Relaxed point defects in Hf15Ga5Sn4 (Cmcm)

Each is one defect in a periodic cell, named by the atoms that it adds and removes. Nearby atoms may have rearranged, and its site needn't be the most stable one. Unless it was free, the lattice is the bulk crystal's, which may come from another functional.

One interstitial N atom (Ga10Hf30NSn8), relaxed in r2SCAN with the lattice free:
49
Lattice="0 -8.1498 0.0017 7.0804 4.0749 -0.0008 14.1609 16.296 17.0094" pbc="T T T"
Hf 2.488 -4.073 0.016
Hf 4.552 0.002 0.015
Hf 5.286 -3.139 1.365
Ga 2.734 -1.609 1.43
Sn 7.061 -0.905 1.356
Hf 1.755 0.936 1.364
Ga 4.306 2.466 1.429
Hf 7.061 2.146 1.496
Hf 4.721 0.027 2.818
Hf 9.4 0.027 2.818
Sn 9.839 5.67 4.249
Sn 4.282 -2.48 4.251
Ga 7.061 0.858 4.258
Hf 5.4 3.031 4.255
Hf 8.721 3.031 4.255
Hf 7.061 6.08 4.255
Hf 9.405 0.025 5.694
Hf 11.796 4.1 5.693
Hf 7.061 2.148 7.019
Ga 9.816 2.471 7.067
Hf 8.85 5.019 7.138
Ga 11.386 6.546 7.066
Sn 7.061 7.248 7.147
Hf 12.352 9.094 7.137
Hf 11.655 4.082 8.506
Hf 9.546 8.157 8.505
Hf 8.849 3.145 9.876
Sn 14.141 4.999 9.886
Hf 12.353 7.22 9.875
Ga 9.816 5.688 9.957
Ga 11.385 9.763 9.956
Hf 14.141 10.073 10.006
Hf 11.811 12.201 11.302
Hf 16.471 12.201 11.302
Sn 11.317 6.536 12.734
Sn 16.965 14.686 12.732
Hf 12.529 9.163 12.814
Hf 15.753 9.163 12.814
Ga 14.141 11.416 12.763
Hf 14.141 6.27 12.851
N 14.141 8.175 14.179
Hf 16.482 12.217 14.195
Hf 18.881 16.292 14.194
Hf 14.141 10.036 15.49
Ga 16.941 9.793 15.577
Hf 19.518 11.335 15.565
Ga 18.422 13.868 15.576
Hf 15.845 15.41 15.565
Sn 14.141 13.084 15.677
